Relaxed structures: R-3 BiI3(01-12) on F-43m InP(111)B

2 cells of BiI3(01-12) on 8 of InP(111)B, with [01-1-1] along [10-1]; the film is strained by +1.2% and −4.6% in the plane and +1.6% along its normal. The learned potential PET-MAD placed the film on the substrate, for up to three pairs of terminations. DFT then relaxed up to 6 Å on each side of the interface, with the rest of the substrate held and the rest of the film rigid, and the same atoms of each slab alone.

The interface (16 Bi, 48 I, 56 In and 56 P atoms), relaxed in r2SCAN+rVV10:
176
Lattice="8.3241 0 0 0 14.4177 0 0 0 57.6" pbc="T T F"
In 4.173 2.575 6.583
In 2.248 5.921 6.582
In 6.102 5.916 6.582
In 0.011 9.783 6.583
In 1.94 13.124 6.582
In 6.41 13.13 6.582
P 0.015 0.289 6.699
P 1.844 3.461 6.695
P 6.506 3.456 6.698
P 4.177 7.498 6.699
P 2.344 10.665 6.698
P 6.006 10.67 6.695
P 0.013 7.205 6.767
P 4.175 14.414 6.767
In 0.009 0.018 9.287
In 2.071 3.595 9.284
In 6.266 3.595 9.287
In 4.171 7.227 9.287
In 2.104 10.803 9.287
In 6.234 10.804 9.284
In 4.172 -0.001 9.377
In 0.01 7.208 9.377
P 2.083 1.206 10.175
P 6.259 1.204 10.175
P 0.007 4.796 10.175
P 4.169 4.805 10.156
P 2.097 8.413 10.175
P 6.245 8.415 10.175
P 0.007 12.014 10.156
P 4.169 12.005 10.175
In 2.081 1.202 12.715
In 6.243 1.202 12.715
In 0 4.806 12.715
In 4.162 4.806 12.715
In 2.081 8.41 12.715
In 6.243 8.41 12.715
In 0 12.015 12.715
In 4.162 12.015 12.715
P 0 2.403 13.565
P 4.162 2.403 13.565
P 2.081 6.007 13.565
P 6.243 6.007 13.565
P 0 9.612 13.565
P 4.162 9.612 13.565
P 2.081 13.216 13.565
P 6.243 13.216 13.565
In 0 2.403 16.113
In 4.162 2.403 16.113
In 2.081 6.007 16.113
In 6.243 6.007 16.113
In 0 9.612 16.113
In 4.162 9.612 16.113
In 2.081 13.216 16.113
In 6.243 13.216 16.113
P 0 0 16.963
P 4.162 0 16.963
P 2.081 3.604 16.963
P 6.243 3.604 16.963
P 0 7.209 16.963
P 4.162 7.209 16.963
P 2.081 10.813 16.963
P 6.243 10.813 16.963
In 0 0 19.512
In 4.162 0 19.512
In 2.081 3.604 19.512
In 6.243 3.604 19.512
In 0 7.209 19.512
In 4.162 7.209 19.512
In 2.081 10.813 19.512
In 6.243 10.813 19.512
P 2.081 1.202 20.361
P 6.243 1.202 20.361
P 0 4.806 20.361
P 4.162 4.806 20.361
P 2.081 8.41 20.361
P 6.243 8.41 20.361
P 0 12.015 20.361
P 4.162 12.015 20.361
In 2.081 1.202 22.91
In 6.243 1.202 22.91
In 0 4.806 22.91
In 4.162 4.806 22.91
In 2.081 8.41 22.91
In 6.243 8.41 22.91
In 0 12.015 22.91
In 4.162 12.015 22.91
P -0.001 2.4 23.672
P 6.237 6.009 23.734
P 6.238 13.216 23.712
P 4.166 2.397 23.817
P 2.082 6.012 23.791
P 0.001 9.621 23.758
P 4.161 9.597 23.826
P 2.087 13.217 23.789
In 8.303 2.588 26.181
In 6.155 13.183 26.232
In 6.16 5.85 26.269
In 0.174 9.773 26.305
In 4.223 2.521 26.419
In 2.11 5.872 26.362
In 4.041 9.613 26.419
In 2.153 13.041 26.359
P 0.006 0.038 26.815
P 8.28 7.252 26.872
P 6.261 10.779 27.115
P 4.159 0.027 27.247
P 2.03 3.547 27.303
P 4.159 7.119 27.329
P 6.34 3.608 27.385
P 2.097 10.814 27.528
I 8.232 0.198 29.29
I 8.083 7.303 29.341
In 5.787 11.543 29.46
In 0.674 3.681 29.846
Bi 4.839 14.266 29.842
Bi 4.771 6.463 29.95
I 4.21 3.369 30.19
I 3.954 9.51 30.483
I 2.701 13.271 31.622
I 7.407 11.436 31.793
I 2.576 6.324 31.991
I 6.984 5.339 32.444
Bi 4.555 3.74 33.248
Bi 4.615 10.84 33.355
I 6.008 1.25 33.516
I 1.746 2.607 34.079
I 1.837 9.827 34.078
I 5.874 8.513 34.305
I 4.812 5.047 36.02
I 0.525 6.306 35.981
I 4.812 12.256 36.02
I 0.525 13.515 35.981
Bi 2.117 3.847 36.899
Bi 2.117 11.056 36.899
I 7.707 2.685 37.805
I 7.707 9.894 37.805
I 3.657 1.401 37.919
I 3.657 8.61 37.919
Bi 0.923 0.242 38.824
Bi 0.923 7.45 38.824
I 2.508 4.985 39.745
I 6.56 6.229 39.71
I 2.508 12.194 39.745
I 6.56 13.438 39.71
I 5.332 2.701 41.617
I 5.332 9.91 41.617
I 1.294 1.442 41.655
I 1.294 8.651 41.655
Bi 6.923 0.242 42.534
Bi 6.923 7.451 42.534
I 4.189 6.29 43.44
I 4.189 13.498 43.44
I 0.139 5.006 43.555
I 0.139 12.215 43.555
Bi 5.729 3.846 44.459
Bi 5.729 11.055 44.459
I 3.042 2.624 45.345
I 3.042 9.833 45.345
I 7.314 1.381 45.38
I 7.314 8.59 45.38
I 1.776 6.264 47.214
I 1.776 13.473 47.214
I 6.081 5.061 47.268
I 6.081 12.269 47.268
Bi 3.489 3.691 48.214
Bi 3.489 10.899 48.214
I 0.645 2.67 48.983
I 0.645 9.879 48.983
I 4.924 1.328 49.179
I 4.924 8.537 49.179
Bi 1.884 0.053 49.955
Bi 1.884 7.262 49.955
I 3.706 4.933 51.028
I 7.743 6.247 50.952
I 3.706 12.142 51.028
I 7.743 13.455 50.952

The strained slab of R-3 BiI3(01-12) alone (16 Bi and 48 I atoms), relaxed in r2SCAN+rVV10:
64
Lattice="8.3241 0 0 0 14.4177 0 0 0 34.56" pbc="T T F"
I 4.074 2.755 6.941
I 4.074 9.964 6.941
I 0.008 1.461 6.982
I 0.008 8.67 6.982
Bi 5.879 0.42 7.999
Bi 5.879 7.629 7.999
I 2.853 6.358 8.774
I 2.853 13.566 8.774
I 7.14 5.028 8.955
I 7.14 12.237 8.955
Bi 4.301 4.003 9.738
Bi 4.3 11.212 9.738
I 6.019 1.422 10.716
I 1.713 2.626 10.692
I 6.019 8.631 10.716
I 1.713 9.834 10.692
I 4.76 5.047 12.616
I 0.474 6.306 12.578
I 4.76 12.256 12.616
I 0.474 13.515 12.578
Bi 2.066 3.847 13.495
Bi 2.066 11.056 13.495
I 7.655 2.685 14.401
I 7.655 9.894 14.401
I 3.605 1.402 14.516
I 3.605 8.61 14.516
Bi 0.871 0.242 15.42
Bi 0.871 7.451 15.42
I 2.456 4.986 16.341
I 6.508 6.229 16.306
I 2.456 12.194 16.341
I 6.508 13.438 16.306
I 5.28 2.702 18.213
I 5.28 9.911 18.213
I 1.242 1.443 18.252
I 1.242 8.652 18.252
Bi 6.872 0.243 19.13
Bi 6.872 7.451 19.13
I 4.137 6.29 20.036
I 4.137 13.499 20.036
I 0.087 5.006 20.151
I 0.087 12.215 20.151
Bi 5.677 3.846 21.055
Bi 5.677 11.055 21.055
I 2.99 2.625 21.942
I 2.99 9.834 21.942
I 7.263 1.381 21.977
I 7.263 8.59 21.977
I 1.724 6.265 23.81
I 1.724 13.473 23.81
I 6.029 5.061 23.864
I 6.029 12.27 23.864
Bi 3.437 3.691 24.811
Bi 3.437 10.9 24.811
I 0.593 2.67 25.579
I 0.593 9.879 25.579
I 4.872 1.329 25.775
I 4.872 8.537 25.775
Bi 1.832 0.053 26.551
Bi 1.832 7.262 26.551
I 7.691 6.247 27.548
I 7.691 13.456 27.548
I 3.654 4.933 27.625
I 3.654 12.142 27.625

The interface (16 Bi, 48 I, 56 In and 56 P atoms), relaxed in r2SCAN+rVV10:
176
Lattice="8.3241 0 0 0 14.4177 0 0 0 60.48" pbc="T T F"
P 6.245 6.01 7.324
P 2.083 13.219 7.324
In 6.247 3.839 8.892
In 4.372 7.098 8.898
In 8.122 7.091 8.899
In 2.085 11.048 8.892
In 0.21 14.307 8.898
In 3.959 14.3 8.899
P 6.247 1.202 9.481
P 2.085 8.411 9.481
In 2.088 3.614 9.783
In 6.25 10.823 9.783
P 2.087 1.191 10.072
P 4.189 4.822 10.073
P 8.31 4.817 10.072
P 6.249 8.4 10.072
P 0.026 12.03 10.073
P 4.149 12.025 10.072
In 6.242 1.203 12.261
In 2.08 8.412 12.261
In 2.081 1.203 12.598
In 0.002 4.806 12.597
In 4.161 4.806 12.599
In 6.243 8.412 12.598
In 4.164 12.015 12.597
In 8.323 12.015 12.599
P 0 2.403 13.358
P 4.162 2.403 13.358
P 2.081 6.007 13.358
P 6.243 6.007 13.358
P 0 9.612 13.358
P 4.162 9.612 13.358
P 2.081 13.216 13.358
P 6.243 13.216 13.358
In 0 2.403 15.907
In 4.162 2.403 15.907
In 2.081 6.007 15.907
In 6.243 6.007 15.907
In 0 9.612 15.907
In 4.162 9.612 15.907
In 2.081 13.216 15.907
In 6.243 13.216 15.907
P 0 0 16.756
P 4.162 0 16.756
P 2.081 3.604 16.756
P 6.243 3.604 16.756
P 0 7.209 16.756
P 4.162 7.209 16.756
P 2.081 10.813 16.756
P 6.243 10.813 16.756
In 0 0 19.305
In 4.162 0 19.305
In 2.081 3.604 19.305
In 6.243 3.604 19.305
In 0 7.209 19.305
In 4.162 7.209 19.305
In 2.081 10.813 19.305
In 6.243 10.813 19.305
P 2.081 1.202 20.155
P 6.243 1.202 20.155
P 0 4.806 20.155
P 4.162 4.806 20.155
P 2.081 8.41 20.155
P 6.243 8.41 20.155
P 0 12.015 20.155
P 4.162 12.015 20.155
In 2.081 1.202 22.703
In 6.243 1.202 22.703
In 0 4.806 22.703
In 4.162 4.806 22.703
In 2.081 8.41 22.703
In 6.243 8.41 22.703
In 0 12.015 22.703
In 4.162 12.015 22.703
P 0 2.403 23.553
P 4.162 2.403 23.553
P 2.081 6.007 23.553
P 6.243 6.007 23.553
P 0 9.612 23.553
P 4.162 9.612 23.553
P 2.081 13.216 23.553
P 6.243 13.216 23.553
In 4.155 2.432 26.123
In 0.01 2.469 26.097
In 2.031 5.991 26.129
In 6.237 6.021 26.081
In 4.122 9.582 26.068
In 8.295 9.599 26.097
In 2.082 13.209 26.136
In 6.268 13.25 26.112
P 0.024 0.065 26.89
P 6.244 3.64 26.944
P 4.127 7.201 26.906
P 6.18 10.81 26.867
P 4.176 0.02 26.988
P 8.289 7.202 26.992
P 2.074 10.778 26.972
P 2.078 3.615 27.134
In 8.215 0.073 29.424
In 4.14 7.389 29.436
In 6.44 10.462 29.357
In 4.428 0.547 29.472
In 6.733 3.855 29.479
In 7.935 6.828 29.54
In 1.678 10.622 29.494
In 2.153 3.541 29.785
P 4.338 4.892 30.145
P 8.127 12.086 30.184
P 1.836 8.146 30.379
P 2.092 1.077 30.51
P 6.468 1.507 30.607
P 6.149 8.331 30.641
I 4.112 12.043 30.59
I 4.832 5.328 32.524
I 0.842 4.571 32.641
Bi 2.235 7.452 32.989
Bi 2.355 0.06 33.092
I 0.672 11.783 33.068
I 4.067 9.586 34.119
I 8.249 1.071 34.271
I 8.083 8.268 34.351
I 4.127 2.124 34.474
Bi 1.578 3.554 35.668
Bi 1.557 10.783 35.678
I 3.083 5.958 36.259
I 3.093 13.171 36.306
I 7.134 4.576 36.445
I 7.128 11.818 36.55
I 5.85 0.913 38.422
I 5.85 8.122 38.422
I 1.813 2.172 38.46
I 1.813 9.381 38.46
Bi 7.442 3.372 39.339
Bi 7.442 10.581 39.339
I 4.708 4.534 40.245
I 4.708 11.743 40.245
I 0.657 5.818 40.36
I 0.657 13.027 40.36
Bi 6.248 6.978 41.264
Bi 6.248 14.186 41.264
I 3.56 0.99 42.151
I 7.833 2.234 42.186
I 3.56 8.199 42.151
I 7.833 9.443 42.186
I 2.332 4.518 44.057
I 6.619 5.777 44.096
I 2.332 11.726 44.057
I 6.619 12.986 44.096
Bi 3.924 6.977 44.974
Bi 3.924 14.186 44.974
I 1.19 0.929 45.88
I 1.19 8.138 45.88
I 5.463 2.213 45.995
I 5.463 9.422 45.995
Bi 2.73 3.373 46.899
Bi 2.73 10.582 46.899
I 0.043 4.595 47.786
I 4.315 5.838 47.821
I 0.043 11.803 47.786
I 4.315 13.047 47.821
I 7.101 0.955 49.654
I 3.082 2.159 49.709
I 7.101 8.164 49.654
I 3.082 9.367 49.709
Bi 0.49 3.529 50.655
Bi 0.49 10.738 50.655
I 5.969 4.549 51.423
I 5.969 11.758 51.423
I 1.925 5.891 51.619
I 1.925 13.1 51.619
Bi 7.209 7.166 52.395
Bi 7.209 14.375 52.395
I 4.744 0.973 53.392
I 4.744 8.181 53.392
I 0.707 2.286 53.469
I 0.707 9.495 53.469

The interface (16 Bi, 48 I, 56 In and 56 P atoms), relaxed in r2SCAN+rVV10:
176
Lattice="8.3241 0 0 0 14.4177 0 0 0 60.48" pbc="T T F"
In 4.173 2.575 6.874
In 2.248 5.921 6.872
In 6.102 5.916 6.873
In 0.011 9.783 6.874
In 1.94 13.124 6.873
In 6.41 13.13 6.872
P 0.015 0.289 6.99
P 1.844 3.461 6.986
P 6.506 3.456 6.989
P 4.177 7.498 6.99
P 2.344 10.665 6.989
P 6.006 10.67 6.986
P 0.013 7.205 7.058
P 4.175 14.414 7.058
In 0.009 0.018 9.577
In 2.071 3.595 9.575
In 6.266 3.595 9.577
In 4.171 7.227 9.577
In 2.104 10.803 9.577
In 6.234 10.804 9.575
In 4.172 -0.001 9.668
In 0.01 7.208 9.668
P 4.169 4.805 10.447
P 0.007 12.014 10.447
P 2.083 1.206 10.465
P 6.259 1.204 10.466
P 0.007 4.796 10.466
P 2.097 8.413 10.466
P 6.245 8.415 10.465
P 4.169 12.005 10.466
In 2.081 1.202 13.006
In 6.243 1.202 13.006
In 0 4.806 13.006
In 4.162 4.806 13.006
In 2.081 8.41 13.006
In 6.243 8.41 13.006
In 0 12.015 13.006
In 4.162 12.015 13.006
P 0 2.403 13.855
P 4.162 2.403 13.855
P 2.081 6.007 13.855
P 6.243 6.007 13.855
P 0 9.612 13.855
P 4.162 9.612 13.855
P 2.081 13.216 13.855
P 6.243 13.216 13.855
In 0 2.403 16.404
In 4.162 2.403 16.404
In 2.081 6.007 16.404
In 6.243 6.007 16.404
In 0 9.612 16.404
In 4.162 9.612 16.404
In 2.081 13.216 16.404
In 6.243 13.216 16.404
P 0 0 17.254
P 4.162 0 17.254
P 2.081 3.604 17.254
P 6.243 3.604 17.254
P 0 7.209 17.254
P 4.162 7.209 17.254
P 2.081 10.813 17.254
P 6.243 10.813 17.254
In 0 0 19.802
In 4.162 0 19.802
In 2.081 3.604 19.802
In 6.243 3.604 19.802
In 0 7.209 19.802
In 4.162 7.209 19.802
In 2.081 10.813 19.802
In 6.243 10.813 19.802
P 2.081 1.202 20.652
P 6.243 1.202 20.652
P 0 4.806 20.652
P 4.162 4.806 20.652
P 2.081 8.41 20.652
P 6.243 8.41 20.652
P 0 12.015 20.652
P 4.162 12.015 20.652
In 2.081 1.202 23.201
In 6.243 1.202 23.201
In 0 4.806 23.201
In 4.162 4.806 23.201
In 2.081 8.41 23.201
In 6.243 8.41 23.201
In 0 12.015 23.201
In 4.162 12.015 23.201
P 2.08 6.01 23.998
P 6.243 6.006 23.974
P 2.08 13.219 23.998
P 6.243 13.215 23.974
P 4.165 2.383 24.058
P 4.165 9.592 24.058
P 8.319 2.422 24.174
P 8.319 9.631 24.174
In 2.226 5.953 26.517
In 6.136 5.986 26.48
In 2.227 13.162 26.516
In 6.136 13.195 26.48
In 4.149 2.322 26.612
In 4.149 9.53 26.612
In 0.048 2.562 26.811
In 0.048 9.771 26.811
P 0.013 7.193 27.186
P 0.014 14.402 27.186
P 2.229 3.666 27.639
P 6.111 3.675 27.613
P 4.186 7.124 27.64
P 2.229 10.874 27.639
P 6.111 10.883 27.613
P 4.186 14.333 27.64
In 4.292 4.789 29.215
In 4.292 11.997 29.215
I 8.153 6.916 29.638
I 8.155 14.127 29.637
I 0.632 3.259 31.116
I 0.635 10.467 31.117
Bi 2.551 5.669 31.517
Bi 2.553 12.878 31.519
I 4.075 1.012 32.206
I 4.073 8.224 32.202
I 8.115 6.894 33.226
I 8.115 14.103 33.225
Bi 1.47 2.035 33.754
Bi 1.471 9.243 33.755
I 3.454 4.612 34.105
I 3.457 11.82 34.106
I 7.265 3.417 34.796
I 7.265 10.626 34.797
I 2.007 0.993 36.693
I 6.045 6.943 36.654
I 2.007 8.202 36.693
I 6.045 14.152 36.654
Bi 7.637 2.193 37.572
Bi 7.637 9.402 37.572
I 4.902 3.355 38.478
I 4.902 10.564 38.478
I 0.852 4.638 38.592
I 0.852 11.847 38.592
Bi 6.442 5.798 39.497
Bi 6.442 13.007 39.497
I 8.028 1.055 40.418
I 3.755 7.02 40.383
I 8.028 8.264 40.418
I 3.755 14.229 40.383
I 2.527 3.338 42.29
I 6.813 4.597 42.328
I 2.527 10.547 42.29
I 6.813 11.806 42.328
Bi 4.119 5.798 43.207
Bi 4.119 13.006 43.207
I 1.384 6.959 44.113
I 1.384 14.168 44.113
I 5.658 1.034 44.228
I 5.658 8.243 44.228
Bi 2.924 2.194 45.132
Bi 2.924 9.403 45.132
I 0.237 3.415 46.018
I 0.237 10.624 46.018
I 4.51 4.659 46.053
I 4.51 11.868 46.053
I 7.324 6.892 47.894
I 7.324 14.101 47.894
I 3.248 0.967 47.958
I 3.248 8.176 47.958
Bi 0.481 2.059 48.781
Bi 0.481 9.268 48.781
I 6.146 3.322 49.757
I 6.146 10.531 49.757
I 2.095 4.627 49.948
I 2.095 11.835 49.948
Bi 7.866 5.624 50.975
Bi 7.866 12.832 50.975
I 0.965 1.05 51.666
I 0.965 8.258 51.666
I 7.941 4.636 53.64
I 7.941 11.844 53.64

The strained slab of R-3 BiI3(01-12) alone (16 Bi and 48 I atoms), relaxed in r2SCAN+rVV10:
64
Lattice="8.3241 0 0 0 14.4177 0 0 0 38.4" pbc="T T F"
I 2.505 6.945 6.923
I 2.5 14.156 6.922
I 1.203 3.322 8.886
I 1.204 10.53 8.886
Bi 2.626 5.944 9.57
Bi 2.624 13.154 9.569
I 0.103 6.949 10.611
I 0.102 14.157 10.612
I 4.371 1.041 10.762
I 4.372 8.249 10.764
Bi 1.729 2.312 11.769
Bi 1.73 9.521 11.769
I 7.289 3.391 12.596
I 3.221 4.68 12.641
I 7.289 10.599 12.595
I 3.221 11.889 12.64
I 1.99 0.965 14.539
I 6.028 6.915 14.501
I 1.99 8.174 14.539
I 6.028 14.124 14.501
Bi 7.619 2.166 15.418
Bi 7.619 9.374 15.418
I 4.885 3.327 16.324
I 4.885 10.536 16.324
I 0.835 4.611 16.439
I 0.835 11.82 16.439
Bi 6.425 5.771 17.343
Bi 6.425 12.98 17.343
I 3.738 6.992 18.229
I 3.738 14.201 18.229
I 8.01 1.027 18.264
I 8.01 8.236 18.264
I 2.51 3.311 20.136
I 2.51 10.52 20.136
I 6.796 4.57 20.174
I 6.796 11.779 20.174
Bi 4.101 5.77 21.053
Bi 4.101 12.979 21.053
I 1.367 6.932 21.959
I 1.367 14.14 21.959
I 5.641 1.007 22.074
I 5.641 8.216 22.074
Bi 2.907 2.166 22.978
Bi 2.907 9.375 22.978
I 0.22 3.388 23.864
I 4.492 4.632 23.899
I 0.22 10.597 23.864
I 4.492 11.84 23.899
I 7.307 6.864 25.74
I 7.307 14.073 25.74
I 3.23 0.94 25.804
I 3.23 8.149 25.804
Bi 0.464 2.032 26.627
Bi 0.464 9.241 26.627
I 6.129 3.294 27.603
I 6.129 10.503 27.603
I 2.078 4.599 27.795
I 2.078 11.808 27.795
Bi 7.848 5.596 28.821
Bi 7.848 12.805 28.821
I 0.948 1.022 29.512
I 0.948 8.231 29.512
I 7.924 4.608 31.486
I 7.924 11.817 31.486
